Relaxed crystal structures

Tl2GeO3 (Pnma), relaxed in r2SCAN:
{"group": "Pnma", "cell": {"a": 12.152, "b": 3.842, "c": 9.717}, "sites": [["Tl", "4c", 0.1059, 0.75, 0.3456], ["Tl", "4c", 0.1471, 0.75, 0.7158], ["Ge", "4c", 0.094, 0.25, 0.0182], ["O", "4c", 0.9434, 0.25, 0.9884], ["O", "4c", 0.1484, 0.25, 0.1849], ["O", "4c", 0.185, 0.25, 0.8787]]}

Ba2CdO3 (Pnma), relaxed in r2SCAN:
{"group": "Pnma", "cell": {"a": 10.657, "b": 3.808, "c": 11.167}, "sites": [["Ba", "4c", 0.1579, 0.25, 0.4733], ["Ba", "4c", 0.5124, 0.25, 0.6608], ["Cd", "4c", 0.2531, 0.25, 0.201], ["O", "4c", 0.1204, 0.25, 0.0558], ["O", "4c", 0.4417, 0.25, 0.129], ["O", "4c", 0.278, 0.25, 0.8015]]}

Sr2CdO3 (Pnma), relaxed in r2SCAN:
{"group": "Pnma", "cell": {"a": 10.509, "b": 3.652, "c": 10.582}, "sites": [["Sr", "4c", 0.1447, 0.25, 0.4732], ["Sr", "4c", 0.5233, 0.25, 0.6552], ["Cd", "4c", 0.2456, 0.25, 0.202], ["O", "4c", 0.0996, 0.25, 0.0655], ["O", "4c", 0.4365, 0.25, 0.1254], ["O", "4c", 0.2775, 0.25, 0.8215]]}

Ba2HgO3 (Pnma), relaxed in r2SCAN:
{"group": "Pnma", "cell": {"a": 10.781, "b": 3.873, "c": 11.149}, "sites": [["Ba", "4c", 0.157, 0.25, 0.47], ["Ba", "4c", 0.5145, 0.25, 0.6634], ["Hg", "4c", 0.2525, 0.25, 0.196], ["O", "4c", 0.11, 0.25, 0.0566], ["O", "4c", 0.4437, 0.25, 0.1276], ["O", "4c", 0.2821, 0.25, 0.8092]]}

Ba2CdO3 (Pnma), relaxed in r2SCAN:
{"group": "Pnma", "cell": {"a": 8.115, "b": 3.738, "c": 14.336}, "sites": [["Ba", "4c", 0.3816, 0.25, 0.7207], ["Ba", "4c", 0.3144, 0.25, 0.4402], ["Cd", "4c", 0.4112, 0.25, 0.0987], ["O", "4c", 0.3639, 0.25, 0.2576], ["O", "4c", 0.1411, 0.25, 0.07], ["O", "4c", -0.0667, 0.25, 0.5871]]}

Rb2PbO3 (Pnma), relaxed in r2SCAN:
{"group": "Pnma", "cell": {"a": 6.061, "b": 10.909, "c": 7.392}, "sites": [["Rb", "8d", 0.2345, 0.413, 0.8923], ["Pb", "4c", 0.2657, 0.25, 0.3428], ["O", "4c", 0.3377, 0.25, 0.6114], ["O", "8d", 0.0067, 0.1202, 0.2713]]}
